Relaxed structures: R-3 CrGeTe3(0001) on P-3m1 ZrSe2(0001)

1 cell of CrGeTe3(0001) on 3 of ZrSe2(0001), with [11-20] along [1-100]; the film is strained by −4.4% and −4.4% in the plane and +4.8% along its normal. The learned potential PET-MAD placed the film on the substrate, for up to three pairs of terminations. DFT then relaxed up to 6 Å on each side of the interface, with the rest of the substrate held and the rest of the film rigid, and the same atoms of each slab alone.

The interface (8 Cr, 8 Ge, 24 Se, 24 Te and 12 Zr atoms), relaxed in r2SCAN+rVV10:
76
Lattice="0 6.5747 0 -5.6939 -3.2873 0 0 0 64" pbc="T T F"
Se -5.692 1.095 6.854
Se -1.897 1.095 6.854
Se -3.795 4.383 6.854
Zr -3.801 -0.009 8.417
Zr -1.903 3.279 8.417
Zr -0.005 6.566 8.417
Se -1.899 -1.095 9.974
Se -3.797 2.193 9.974
Se -0.002 2.193 9.974
Se -3.796 -2.192 12.993
Se -1.898 1.096 12.993
Se 0 4.383 12.993
Zr -3.796 0 14.56
Zr 0 0 14.56
Zr -1.898 3.287 14.56
Se -1.898 -1.096 16.128
Se -3.796 2.192 16.128
Se 0 2.192 16.128
Se -3.796 -2.192 19.185
Se -1.898 1.096 19.185
Se 0 4.383 19.185
Zr -3.796 0 20.753
Zr 0 0 20.753
Zr -1.898 3.287 20.753
Se -1.898 -1.096 22.32
Se -3.796 2.192 22.32
Se 0 2.192 22.32
Se -3.801 -2.188 25.326
Se -1.9 1.1 25.326
Se -0.003 4.384 25.326
Zr -3.798 0.003 26.886
Zr -0.003 0.001 26.886
Zr -1.902 3.29 26.886
Se -1.901 -1.093 28.45
Se -3.799 2.194 28.451
Se -0.003 2.194 28.471
Te -2.147 0.954 31.749
Te -0.014 4.662 31.748
Te -3.565 4.25 31.752
Ge -0.013 2.195 32.372
Cr -3.81 2.194 33.547
Cr -1.911 -1.092 33.558
Ge -0.016 2.195 34.749
Te -3.575 0.152 35.362
Te -2.162 3.426 35.36
Te -0.01 6.3 35.362
Te -3.83 -1.954 38.953
Te -1.701 0.999 38.953
Te -0.208 4.253 38.953
Ge -3.811 2.195 39.514
Cr -1.913 -1.092 40.739
Cr -0.015 2.195 40.785
Ge -3.811 2.195 42.011
Te -3.792 -0.23 42.571
Te -0.227 0.104 42.571
Te -1.72 3.425 42.571
Te -5.497 0.999 46.217
Te -1.933 1.333 46.217
Te -4.004 4.253 46.217
Ge -1.913 -1.092 46.778
Cr -3.811 2.195 48.049
Cr -0.015 2.195 48.003
Ge -1.913 -1.092 49.275
Te -5.516 -3.15 49.835
Te -4.023 0.104 49.835
Te -1.894 3.057 49.835
Te -2.106 0.966 53.481
Te -3.599 4.287 53.481
Te -0.035 4.62 53.481
Ge -0.015 2.195 54.042
Cr -1.913 -1.092 55.313
Cr -3.811 2.195 55.267
Ge -0.015 2.195 56.539
Te -3.618 0.137 57.099
Te -5.69 3.057 57.099
Te -2.125 3.391 57.099

The strained slab of R-3 CrGeTe3(0001) alone (8 Cr, 8 Ge and 24 Te atoms), relaxed in r2SCAN+rVV10:
40
Lattice="0 6.5747 0 -5.6939 -3.2873 0 0 0 40.32" pbc="T T F"
Te -2.148 0.956 7.466
Te -3.571 4.253 7.465
Te -0.018 4.661 7.466
Ge -0.015 2.195 8.098
Cr -1.912 -1.094 9.273
Cr -3.81 2.195 9.261
Ge -0.015 2.195 10.472
Te -3.572 0.15 11.074
Te -2.159 3.424 11.077
Te -0.007 6.297 11.074
Te -3.83 -1.954 14.719
Te -1.7 0.999 14.719
Te -0.207 4.253 14.719
Ge -3.811 2.195 15.279
Cr -1.913 -1.093 16.505
Cr -0.015 2.195 16.551
Ge -3.811 2.195 17.777
Te -3.791 -0.23 18.337
Te -0.227 0.103 18.337
Te -1.72 3.424 18.337
Te -5.496 0.999 21.983
Te -1.932 1.333 21.983
Te -4.003 4.253 21.983
Ge -1.913 -1.093 22.543
Cr -3.811 2.195 23.815
Cr -0.015 2.195 23.769
Ge -1.913 -1.093 25.041
Te -5.516 -3.15 25.601
Te -4.023 0.103 25.601
Te -1.893 3.057 25.601
Te -2.105 0.965 29.247
Te -3.598 4.286 29.247
Te -0.034 4.62 29.247
Ge -0.015 2.195 29.808
Cr -3.811 2.195 31.033
Cr -1.913 -1.093 31.079
Ge -0.015 2.195 32.305
Te -3.618 0.137 32.865
Te -5.689 3.057 32.865
Te -2.125 3.391 32.865
